Relaxed structures: amorphous Al0.8B0.2O0.6N0.6 on GaN

The learned potential PET-MAD made the insulator by melting and quenching. DFT then relaxed each cell, the stacks only partly.

A cell of the glass alone (48 Al, 12 B, 36 N and 36 O atoms), relaxed in r2SCAN:
132
Lattice="11.7006 0.0712 -0.1409 0.0712 11.495 -0.0005 -0.1409 -0.0005 11.1317" pbc="T T T"
Al 1.339 0.901 0.029
B 10.152 5.875 0.122
O 4.558 3.196 0.203
N 11.608 5.967 0.183
O 7.714 7.338 0.27
Al 0.927 7.9 0.33
Al 4.177 8.242 0.3
N 4.166 10.029 0.324
N 7.848 10.173 0.276
Al 7.211 0.333 0.477
Al 8.893 3.041 0.64
N 2.641 7.288 0.592
B 11.4 10.459 0.673
N 11.389 0.468 0.845
Al 7.007 8.744 0.81
N 7.561 4.247 1.045
N 2.772 0.92 1.342
O 10.574 3.272 1.411
Al 5.799 3.902 1.408
Al 0.46 4.343 1.434
N 5.67 0.711 1.45
O 8.176 1.566 1.45
O 2.293 4.448 1.535
O 9.436 5.849 1.516
O 5.542 8.09 1.536
N 0.298 9.285 1.471
Al 4.222 11.166 1.746
B 7.993 5.363 1.801
O 4.793 5.252 2.022
Al 11.193 1.754 2.16
B 2.513 1.858 2.29
Al 5.7 6.694 2.623
Al 6.83 1.406 2.735
O 1.211 2.284 2.761
Al 3.41 4.471 2.822
N 7.284 5.84 2.989
Al 10.426 6.216 2.98
N 5.83 3.005 3.192
N 0.298 5.201 3.178
Al 0.291 9.001 3.232
N 3.324 2.591 3.346
O 4.101 10.39 3.342
O 10.667 7.911 3.452
O 1.927 8.136 3.563
B 4.69 2.266 3.727
N 10.653 1.562 3.859
Al 1.577 6.438 3.871
Al 3.588 8.774 3.904
N 7.716 0.661 4.122
O 3.122 5.588 4.125
O 8.13 8.935 4.106
B 1.895 2.267 4.153
Al 6.822 4.436 4.198
N 5.032 7.555 4.162
Al 8.993 1.889 4.309
O 9.627 5.961 4.582
O 0.179 10.154 4.584
O 4.86 1.219 4.661
O 1.723 1.042 4.797
N 8.256 3.464 4.935
Al 9.347 7.749 4.851
Al 6.595 8.282 4.945
Al 7.773 10.556 4.86
Al 0.036 0.45 4.96
O 1.594 3.395 5.027
Al 0.276 4.616 4.979
Al 4.571 10.862 5.099
O 6.119 10.004 5.223
Al 4.342 6.274 5.345
O 0.802 6.301 5.441
O 3.455 9.502 5.532
Al 9.375 4.713 5.844
N 5.814 5.137 5.767
N 7.724 7.472 6.186
Al 11.517 9.777 6.151
N 11.029 4.269 6.302
Al 4.657 1.748 6.38
B 2.099 2.993 6.376
N 10.414 8.277 6.374
N 3.49 3.09 6.545
O 8.533 10.313 6.497
N 11.044 0.09 6.583
Al 7.628 3.07 6.652
O 4.4 0.103 6.816
N 3.395 6.814 6.795
Al 0.271 7.165 6.882
Al 3.005 8.552 6.923
O 1.183 8.764 7.049
O 5.966 2.687 7.111
Al 4.875 4.146 7.056
Al 7.072 5.989 7.089
Al 8.753 8.624 7.217
Al 9.326 0.132 7.317
O 8.364 1.644 7.315
N 1.117 2.642 7.329
N 8.366 4.588 7.43
B -0.003 3.574 7.523
Al 0.58 0.952 7.832
O 1.807 11.165 7.908
O 0.946 6.161 8.139
Al 3.553 11.183 8.24
Al 2.827 5.922 8.303
O 4.485 5.05 8.502
O 3.342 9.386 8.456
N 11.349 3.887 8.83
N 6.489 6.424 8.763
Al 9.414 4.189 9.04
O 8.627 8.467 8.981
Al 1.581 9.635 9.027
Al 7.953 1.488 9.126
N 9.011 11.44 9.096
B 5.183 6.172 9.197
N 0.051 1.289 9.53
Al 0.457 5.425 9.712
N 3.777 0.507 9.822
B 0.229 2.708 9.824
Al 7.919 6.891 9.794
O 0.705 8.353 9.763
N 9.081 2.592 10.027
N 2.323 5.293 10.019
N 9.301 5.703 10.058
N 4.312 6.863 10.131
Al 8.893 9.883 10.063
Al 10.274 0.701 10.232
O 6.525 1.302 10.152
O 1.877 10.734 10.471
O 10.547 10.257 10.615
B 3.3 10.895 10.609
B 3.005 6.431 10.687
Al 4.866 1.478 10.893
N 1.034 2.913 11.001
Al 2.655 3.824 11.073

A cell of the glass alone (48 Al, 12 B, 36 N and 36 O atoms), relaxed in r2SCAN:
132
Lattice="11.4479 0.1342 0.1604 0.1342 11.2438 0.1052 0.1604 0.1052 11.5722" pbc="T T T"
N 4.014 3.354 0.145
B 1.174 9.342 0.237
N 6.867 2.451 0.296
N 8.621 6.697 0.272
N 0.744 8.108 0.327
B 1.029 5.327 0.357
N 1.675 10.606 0.402
N 4.825 0.174 0.519
Al 10.478 7.362 0.525
Al 5.114 1.928 0.724
Al 9.36 5.021 0.885
B 9.506 0.266 1.034
N 11.132 5.652 1.04
Al 11.065 2.598 1.135
O 4.743 5.804 1.06
O 5.977 8.812 1.22
N 2.011 5.38 1.44
Al 3.601 4.532 1.493
Al 1.969 7.287 1.632
O 8.728 10.65 1.613
N 10.561 0.89 1.919
Al 5.08 7.312 1.998
Al 5.387 10.345 1.974
O 9.877 7.872 2.118
N 3.47 8.131 2.101
Al 1.025 11.207 2.109
Al 8.172 7.069 2.191
O 1.848 1.44 2.387
N 8.539 5.098 2.51
O 4.809 2.051 2.622
O 11.278 3.467 2.762
Al 0.605 5.202 2.788
O 0.948 7.115 3.029
N 6.384 6.635 3.099
O 3.98 10.713 3.069
Al 3.407 1.106 3.187
Al 8.175 10.179 3.169
O 4.076 4.176 3.257
O 6.528 10.823 3.335
B 5.107 3.192 3.403
O 1.38 10.016 3.403
O 8.034 8.488 3.515
Al 3.096 9.247 3.451
Al 7.016 5.022 3.554
Al 10.72 7.546 3.593
Al 9.931 1.271 3.702
Al 1.17 2.51 3.725
Al 9.571 4.464 3.875
O 1.615 4.203 4.039
N 6.225 3.444 4.15
O 9.082 2.719 4.278
N 10.704 5.813 4.338
O 5.446 8.973 4.282
Al 6.718 7.784 4.535
B 5.797 10.298 4.495
N 9.257 10.99 4.459
O 11.449 1.465 4.603
O 2.742 1.73 4.677
Al 3.119 4.751 4.749
B 9.936 9.883 4.769
N 10.686 8.811 4.911
O 3.362 6.444 4.959
O 8.102 4.879 5.122
Al 1 9.189 5.145
Al 7.612 3.084 5.279
N 2.908 8.889 5.261
B 2.606 7.467 5.371
N 5.439 10.93 5.664
O 1.26 7.361 5.78
Al 11.394 6.332 5.963
Al 0.097 0.779 6.092
N 7.23 7.41 6.207
Al 2.909 1.338 6.41
O 3.159 4.144 6.38
O 0.604 10.35 6.447
Al 4.172 9.697 6.475
O 7.424 1.859 6.583
Al 8.319 6.034 6.628
Al 5.864 0.908 6.768
O 0.49 4.874 6.792
N 1.216 1.981 6.952
O 10.043 6.654 7.126
O 10.296 1.656 7.314
N 4.427 1.962 7.28
O 8.818 4.412 7.447
N 3.115 10.932 7.422
Al 1.683 3.772 7.511
Al 4.397 3.743 7.653
O 5.99 4.385 7.773
B 11.46 2.31 7.923
Al 6.717 7.853 7.897
N 4.96 8.61 7.87
Al 8.596 1.579 7.963
Al 10.478 4.797 8.022
Al 1.547 10.121 8.086
O 2.029 8.506 8.526
N 5.939 11.141 8.521
Al 4.045 0.635 8.554
Al 7.457 4.426 8.701
N 7.887 6.545 8.731
N 11.387 3.377 8.789
N 8.584 11.155 8.783
N 2.964 4.009 8.947
Al 9.697 7.164 8.908
B 5.439 9.66 8.915
B 7.282 10.607 8.957
Al 3.58 8.117 9.118
O 8.226 2.743 9.271
N 0.379 10.989 9.262
N 6.898 9.262 9.421
Al 10.133 10.426 9.527
O 10.448 5.679 9.56
O 10.077 8.67 9.68
B 2.628 5.188 9.754
O 3.623 6.268 9.855
N 3.034 1.066 9.999
N 4.376 9.507 10.175
Al 1.174 0.754 10.363
Al 11.405 4.088 10.469
N 6.683 4.794 10.499
Al 7.564 6.52 10.541
Al 2.792 2.85 10.586
N 1.479 5.138 10.564
O 5.95 7.211 10.742
Al 5.033 5.69 10.888
Al 8.702 2.308 10.966
Al 5.95 8.941 11.011
N 1.014 2.449 11.181
Al 3.73 10.943 11.217
O 9.556 0.748 11.27
B 6.719 3.694 11.272
N 9.905 3.541 11.625

A cell of the glass alone (48 Al, 12 B, 36 N and 36 O atoms), relaxed in r2SCAN:
132
Lattice="11.0845 -0.1296 0.1497 -0.1296 11.2874 0.1845 0.1497 0.1845 11.7706" pbc="T T T"
Al 6.151 0.125 0.169
Al 8.473 4.203 0.338
N 0.268 5.93 0.293
O 9.511 8.349 0.332
O 9.576 1.968 0.379
O 4.308 3.075 0.359
Al 4.056 4.834 0.622
O 4.975 10.05 0.956
Al 9.037 10.189 0.973
Al 1.308 10.071 1.079
N 2.487 5.602 1.212
Al 8.188 7.204 1.21
B 1.876 1.45 1.389
Al 5.896 3.103 1.443
O 10.727 10.541 1.356
N 1.297 2.614 1.473
Al 0.978 4.414 1.527
Al 10.773 7.334 1.477
N 6.443 7.565 1.517
O 5.877 1.238 1.571
N 2.387 0.204 1.681
B 9.666 2.481 1.698
N 9.447 3.9 1.853
O 5.241 4.837 1.926
N 1.22 8.36 1.944
Al 5.432 8.96 2.205
N 9.358 6.743 2.494
O 4.202 7.717 2.649
O 8.463 10.124 2.596
Al 2.548 6.984 2.668
Al 5.536 6.354 2.81
N 9.804 1.604 2.852
O 6.925 3.173 2.934
Al 5.703 0.584 3.258
N 0.559 4.384 3.31
Al 9.955 5.04 3.298
B 1.999 11.22 3.318
Al 0.387 2.372 3.404
Al 10.152 10.894 3.37
B 0.799 8.536 3.487
O 0.98 0.581 3.616
Al 8.233 2.145 3.746
N 5.665 10.01 3.662
O 3.305 5.718 3.85
O 2.737 10.302 3.972
O 7.226 0.75 4.051
N 10.813 9.175 4.058
N 6.738 6.139 4.201
Al 8.498 7.108 4.157
Al 7.592 10.236 4.218
N 1.556 7.567 4.271
Al 6.729 4.222 4.424
Al 2.023 4.591 4.416
O 4.601 1.427 4.45
Al 4.187 9.453 4.64
B 4.178 2.836 4.687
N 2.776 2.991 4.78
O 5.142 3.725 4.948
O 9.166 10.925 4.91
N 9.784 6.004 4.954
N 8.374 3.384 5.143
N 7.951 8.55 5.219
O 0.083 2.414 5.279
Al 2.978 6.742 5.306
Al 0.306 6.787 5.503
Al 9.758 9.408 5.577
N 4.398 7.86 5.708
Al 6.44 7.335 5.878
Al 1.671 2.302 6.029
N 1.633 5.503 6.004
Al 4.163 0.72 6.068
Al 8.913 4.92 6.092
O 2.384 0.713 6.227
O 4.245 10.323 6.171
Al 9.652 2.51 6.362
O 7.411 5.677 6.678
O 10.729 10.118 6.941
Al 1.309 10.721 7.098
N 11.062 7.449 7.303
Al 4.05 8.886 7.313
N 9.934 4.129 7.411
Al 0.74 4.673 7.436
N 9.29 1.145 7.486
N 4.979 1.443 7.538
O 1.438 3.008 7.669
B 6.97 6.077 7.938
N 6.33 7.343 7.878
O 2.314 9.478 7.915
B 4.991 2.539 8.309
Al 10.13 11.099 8.332
B 8.199 1.308 8.368
B 10.686 6.682 8.431
O 3.348 7.375 8.366
Al 1.557 7.648 8.392
O 5.185 9.86 8.398
N 0.953 0.218 8.54
Al 5.711 0.231 8.798
O 7.771 2.545 8.78
N 0.711 5.909 8.817
Al 8.799 3.934 8.881
N 7.513 0.137 8.976
Al 1.241 1.932 9.14
N 7.366 5.235 9.104
Al 6.07 8.578 9.195
N 4.952 3.328 9.369
N 9.752 6.947 9.563
Al 1.629 10.188 9.629
O 0.673 8.747 9.738
O 9.386 10.183 9.774
O 10.783 2.011 10.047
Al 3.889 7.022 10.022
Al 8.099 6.565 10.078
B 8.113 10.87 10.244
O 2.471 2.064 10.303
Al 6.079 4.454 10.256
Al 10.052 8.609 10.289
O 7.253 8.045 10.437
N 5.026 0.535 10.533
Al 10.82 5.587 10.511
N 9.682 4.097 10.589
N 4.744 8.551 10.6
Al 4.118 2.214 10.672
O 2.353 6.925 10.791
B 10.122 2.726 10.938
N 5.076 5.889 10.969
O 2.361 10.217 11.236
Al 4.163 10.166 11.254
Al 5.897 7.506 11.593
N 7.844 10.917 11.626
O 7.008 3.727 11.724
O 8.252 6.101 11.787
B 1.859 6.362 11.887

A cell of the glass alone (48 Al, 12 B, 36 N and 36 O atoms), relaxed in r2SCAN:
132
Lattice="11.1285 -0.0852 0.1978 -0.0852 11.4697 0.0382 0.1978 0.0382 11.4463" pbc="T T T"
N 4.179 7.413 0.135
O 8.725 6.653 0.301
Al 5.28 2.513 0.413
O 4.574 4.078 0.364
Al 1.629 4.896 0.368
Al 2.27 1.268 0.461
Al 4.944 5.755 0.532
N 9.122 3.4 0.624
N 11.009 5.401 0.591
O 1.997 8.54 0.585
Al 7.974 1.858 0.748
N 1.439 3.029 0.688
B 2.897 7.384 0.716
N 9.739 0.954 0.756
O 6.921 0.022 0.93
Al 9.271 5.113 1.181
Al 9.422 8.075 1.186
Al 9.571 10.649 1.283
Al 10.655 2.543 1.395
N 2.517 6.158 1.403
Al 6.597 9.597 1.649
N 8.372 9.394 1.7
Al 0.895 9.071 1.905
B 6.165 0.537 1.95
N 6.399 2.007 2.019
O 10.967 10.453 2.316
N 2.408 0.983 2.37
O 5.159 5.929 2.36
O 10.807 7.688 2.352
Al 1.914 2.778 2.459
O 6.004 8.161 2.538
O 9.012 5.64 2.816
N 5.359 11.019 2.811
Al 3.367 5.691 2.939
O 0.172 2.78 2.955
O 3.037 3.941 3.13
B 5.81 6.982 3.101
Al 3.453 11.143 3.183
Al 0.903 11.47 3.16
B 6.113 2.631 3.324
N 1.958 9.807 3.251
Al 10.493 6.555 3.76
O 4.977 2.29 3.943
O 7.029 3.553 3.87
Al 8.025 5.992 4.273
O 7.833 10.414 4.389
N 6.29 6.595 4.46
O 9.054 7.454 4.476
Al 6.135 10.697 4.516
Al 3.701 3.252 4.644
N 3.435 6.263 4.633
N 0.556 0.703 4.74
O 0.683 7.339 4.702
Al 1.074 9.077 4.696
Al 0.367 2.572 4.798
N 10.695 5.065 4.902
Al 8.84 9.128 4.95
O 3.379 11.288 4.994
O 5.22 9.215 5.115
B 7.483 3.538 5.201
O 10.536 9.594 5.337
N 2.139 2.682 5.49
B 9.731 4.209 5.49
N 8.26 4.737 5.649
Al 4.867 5.726 5.565
Al 2.291 7.02 5.754
Al 6.291 7.983 5.806
Al 2.2 0.789 5.889
Al 3.735 9.784 5.87
N 10.087 2.957 6.046
N 7.254 2.509 6.11
N 2.22 8.849 6.109
N 4.535 3.973 6.2
Al 10.69 11.15 6.226
O 6.09 11.424 6.161
Al 11.122 6.053 6.382
N 7.805 8.863 6.576
Al 8.811 1.993 6.872
O 5.322 6.896 6.861
Al 7.492 10.691 7.039
N 9.225 0.149 7.074
Al 3.097 3.031 7.06
Al 5.936 3.181 7.121
O 1.058 11.129 7.063
O 3.511 1.269 7.153
N 1.464 6.305 7.212
O 9.639 6.435 7.252
Al 5.065 0.367 7.507
O 4.179 10.212 7.524
Al 8.294 5.227 7.649
Al 1.212 9.425 7.586
Al 8.916 7.975 7.779
O 10.585 8.854 8.139
O 6.558 4.475 8.191
O 5.699 1.869 8.286
O 7.507 6.728 8.39
B 9.432 0.513 8.547
Al 5.644 6.456 8.574
N 2.508 3.606 8.722
N 8.825 1.858 8.8
N 6.736 10.996 8.774
O 4.221 5.435 8.902
Al 1.513 6.946 8.892
Al 3.936 9.225 8.933
N 2.106 8.752 9.101
B 1.337 3.092 9.207
B 3.059 4.878 9.213
Al 7.071 1.293 9.302
N 5.416 8.183 9.38
N 8.789 4.758 9.476
O 8.486 8.533 9.611
N 9.994 11.212 9.555
N 0.21 2.594 9.658
Al 6.846 9.434 9.681
Al 10.083 9.441 9.79
Al 7.032 4.144 9.926
O 11.022 6.866 9.897
Al 9.605 3.208 10.025
O 2.188 5.607 10.067
Al 8.18 6.478 10.133
N 3.943 10.309 10.405
Al 11.101 0.734 10.644
N 6.965 2.475 10.74
O 6.544 5.759 10.681
Al 2.12 9.877 10.686
B 4.28 0.044 10.842
B 5.241 8.286 10.853
N 1.51 0.046 11.001
B 11.005 6.166 10.97
N 4.285 1.241 11.414
O 6.275 9.094 11.385
O 10.593 9.186 11.471

A cell of the glass alone (48 Al, 12 B, 36 N and 36 O atoms), relaxed in r2SCAN:
132
Lattice="11.7192 -0.0922 0.1546 -0.0922 11.393 -0.0263 0.1546 -0.0263 11.276" pbc="T T T"
O 8.772 4.085 0.146
Al 1.022 1.267 0.165
B 11.398 6.527 0.346
B 5.832 4.685 0.443
N 1.082 6.841 0.432
O 7.751 6.933 0.391
Al 3.407 10.247 0.396
O 11.109 0.704 0.587
N 7.945 0.803 0.581
Al 4.514 7.543 0.639
O 3.893 2.194 0.694
Al 7.706 2.674 0.728
N 5.197 5.797 0.838
Al 2.803 3.53 1.077
Al 8.778 5.669 1.122
O 10.591 5.859 1.283
O 1.369 2.562 1.477
Al 7.452 8.417 1.513
B 1.773 6.371 1.598
B 4.097 5.521 1.796
N 3.225 6.703 1.828
N 5.384 8.526 1.913
Al 4.278 1.117 2.003
O 3.245 10.919 2.085
O 5.861 0.514 2.246
N 3.798 4.303 2.409
O 1.183 5.472 2.45
O 7.979 2.466 2.54
Al 7.654 0.658 2.585
N 8.89 8.094 2.649
Al 5.599 10.184 2.594
O 7.356 10.178 2.726
Al 11.179 5.3 2.848
N 8.425 5.241 2.856
Al 0.551 2.709 3.079
O 10.762 3.565 3.084
Al 4.021 7.809 3.112
Al 8.96 3.646 3.429
Al 8.85 9.616 3.526
B 10.753 0.437 3.593
N 0.255 0.961 3.557
O 3.982 1.78 3.631
O 2.483 8.691 3.598
N 9.48 0.033 3.704
Al 8.857 6.713 3.817
Al 2.882 10.417 3.776
Al 4.347 3.541 3.91
O 4.686 10.189 4.125
O 10.615 6.183 4.223
O 4.928 7.16 4.425
N 7.043 0.737 4.812
N 1.188 3.166 4.815
N 5.923 4.077 4.897
O 7.419 7.334 5.046
Al 1.582 8.172 5.112
O 8.723 3.18 5.165
N 2.198 11.346 5.161
Al 7.086 2.518 5.332
Al 0.935 1.211 5.367
Al 3.561 1.303 5.438
O 11.581 8.359 5.432
N 8.61 9.516 5.439
Al 5.71 10.902 5.425
Al 8.636 0.114 5.471
Al 5.969 5.958 5.502
O 1.489 6.457 5.597
B 7.398 8.627 5.589
N 3.877 3.163 5.714
B 11.718 3.243 5.784
Al 11.328 6.255 5.913
B 5.221 3.398 6.043
Al 4.609 8.077 5.975
O 11.12 2.012 6.171
N 6.205 9.19 6.232
Al 2.274 3.574 6.347
N 2.892 8.579 6.319
Al 10.06 8.586 6.253
O 9.591 6.846 6.378
N 11.137 4.349 6.469
N 4.593 0.278 6.573
O 4.506 6.393 6.635
Al 9.611 3.079 6.752
O 8.908 1.164 6.944
O 1.955 1.899 6.954
N 6.119 2.716 7
O 6.947 5.678 7.01
Al 3.1 10.324 6.965
Al 2.692 6.624 7.086
Al 8.593 6.058 7.631
N 2.177 4.758 7.711
Al 0.339 4.963 7.93
O 11.658 6.546 7.868
N 10.414 9.124 7.912
Al 5.461 1.121 7.977
Al 6.661 4.219 8.003
N 8.626 4.16 8.146
O 4.327 9.661 8.213
Al 6.117 9.653 8.157
N 1.826 10.917 8.187
Al 8.553 0.715 8.62
Al 2.286 1.268 8.586
B 10.014 10.051 8.736
N 6.84 0.008 8.776
B 1.288 9.895 8.843
O 5.116 4.293 8.996
N 3.105 6.875 8.986
O 8.843 7.138 8.987
Al 11.026 7.724 9.03
Al 3.428 5.066 9.107
N 4.126 1.519 9.296
Al 4.354 8.232 9.267
N 6.162 8.17 9.253
N 11.295 3.999 9.513
N 0.834 8.825 9.473
B 0.396 3.086 9.617
N 9.513 10.923 9.56
O 9.22 1.976 9.744
Al 9.477 3.725 9.737
N 1.236 2.101 9.829
Al 7.685 7.841 10.133
Al 2.032 7.714 10.311
B 4.074 0.562 10.412
Al 4.677 3.034 10.366
O 10.866 6.872 10.543
O 3.248 4.181 10.704
Al 6.832 11 10.781
N 3.549 8.583 10.95
O 2.657 0.168 10.967
Al 9.763 0.65 11.018
N 4.973 11.189 11.023
O 7.59 9.377 11.241
N 6.316 3.441 11.308

A cell of the glass alone (48 Al, 12 B, 36 N and 36 O atoms), relaxed in r2SCAN:
132
Lattice="11.5961 -0.0335 0.1652 -0.0335 11.7423 -0.1539 0.1652 -0.1539 11.3963" pbc="T T T"
Al 4.16 9.517 0.03
Al 6.255 7.413 0.074
O 5.573 1.882 0.242
N 7.636 11.618 0.186
Al 9.269 6.519 0.255
Al 8.121 9.888 0.348
O 4.756 6.293 0.362
O 10.124 1.954 0.473
Al 9.398 0.306 0.813
Al 2.468 3.464 0.916
N 10.447 5.065 0.856
N 9.916 10.064 0.946
O 2.78 10.268 0.875
N 5.154 8.387 1.329
B 4.348 7.172 1.38
Al 1.214 9.467 1.367
Al 2.125 0.229 1.494
B 5.948 2.229 1.594
Al 9.969 3.428 1.568
Al 1.738 6.372 1.707
N 9.325 7.336 1.884
N 2.409 2.01 2.012
O 5.413 3.454 2.011
Al 6.749 11.421 1.976
O 7.621 9.774 2.116
O 1.672 4.604 2.178
O 3.325 6.896 2.189
O 0.887 7.913 2.262
N 0.892 11.01 2.397
N 6.743 1.462 2.464
Al 9.221 8.996 2.462
O 9.548 0.41 2.593
Al 9.865 5.806 2.567
O 8.827 4.331 2.683
O 10.916 2.776 2.99
Al 1.083 3.057 2.989
Al 5.51 9.015 3.077
N 5.518 10.856 3.205
Al 10.789 11.085 3.195
B 5.449 3.575 3.397
N 3.068 11.574 3.527
B 1.698 11.02 3.674
Al 3.221 1.684 3.762
O 6.529 7.731 3.773
B 4.209 10.686 3.768
Al 9.7 1.6 3.911
Al 11.413 7.873 3.924
N 10.273 9.407 3.948
O 10.805 6.147 4.019
Al 7.934 4.178 4.214
N 6.154 4.524 4.204
Al 6.559 1.54 4.342
N 4.837 2.492 4.251
N 4.093 9.283 4.403
N 1.708 2.518 4.608
N 8.286 2.38 4.747
B 7.232 7.702 4.814
N 1.16 10.446 4.829
N 10.729 0.457 4.899
Al 2.372 9.076 5.029
N 1.098 7.703 5.14
O 1.126 5.222 5.274
B 1.752 6.457 5.446
Al 0.306 1.647 5.592
Al 5.224 3.763 5.615
N 8.903 4.879 5.637
Al 10.655 10.453 5.619
Al 10.837 5.147 5.67
Al 2.008 3.785 5.881
N 7.973 7.796 5.892
N 6.374 0.865 6.123
O 2.918 6.499 6.103
Al 9.128 3.121 6.293
O 3.69 4.001 6.346
B 6.215 11.326 6.26
N 10.981 3.224 6.468
Al 4.548 9.123 6.512
N 6.153 10.043 6.607
Al 8.797 6.365 6.688
O 2.851 9.639 6.694
O 9.125 10.573 6.748
Al 1.472 10.766 6.785
N 1.194 0.823 6.887
Al 0.303 7.954 6.889
Al 7.836 9.361 6.874
N 10.619 6.505 7.051
O 6.078 3.54 7.152
N 11.451 9.667 7.176
O 1.713 3.706 7.629
Al 6.715 1.833 7.676
O 8.283 2.853 7.834
Al 3.031 6.826 7.826
N 4.549 7.844 7.789
Al 3.413 3.779 8.117
O 7.909 5.957 8.206
B 1.017 0.825 8.269
Al 11.685 3.203 8.256
Al 7.249 4.303 8.262
Al 10.009 9.974 8.3
N 1.212 7.257 8.437
O 8.574 8.781 8.405
O 1.639 11.333 8.619
Al 11.136 6.247 8.808
O 3.529 5.398 8.882
O 4.157 2.52 8.978
O 6.526 0.984 9.147
N 0.22 1.697 9.058
B 4.794 7.878 9.174
O 11.399 4.6 9.424
Al 8.069 7.39 9.417
O 6.071 7.559 9.704
N 6.51 3.976 9.922
O 9.889 6.857 9.966
N 10.582 10.467 9.987
Al 0.838 10.784 10.024
Al 1.772 7.769 10.16
N 3.667 8.037 10.193
Al 5.086 2.884 10.379
Al 6.398 0.224 10.69
Al 3.574 5.663 10.654
Al 0.298 1.746 10.826
B 7.097 4.816 10.753
Al 0.441 4.807 10.949
O 5.301 10.642 10.857
O 7.912 8.266 11.014
N 0.71 9.142 11.016
O 3.817 3.911 11.214
N 1.787 6.109 11.222
B 10.874 9.648 11.167
O 1.139 3.208 11.322
N 7.677 5.837 11.342
O 1.206 0.319 11.4
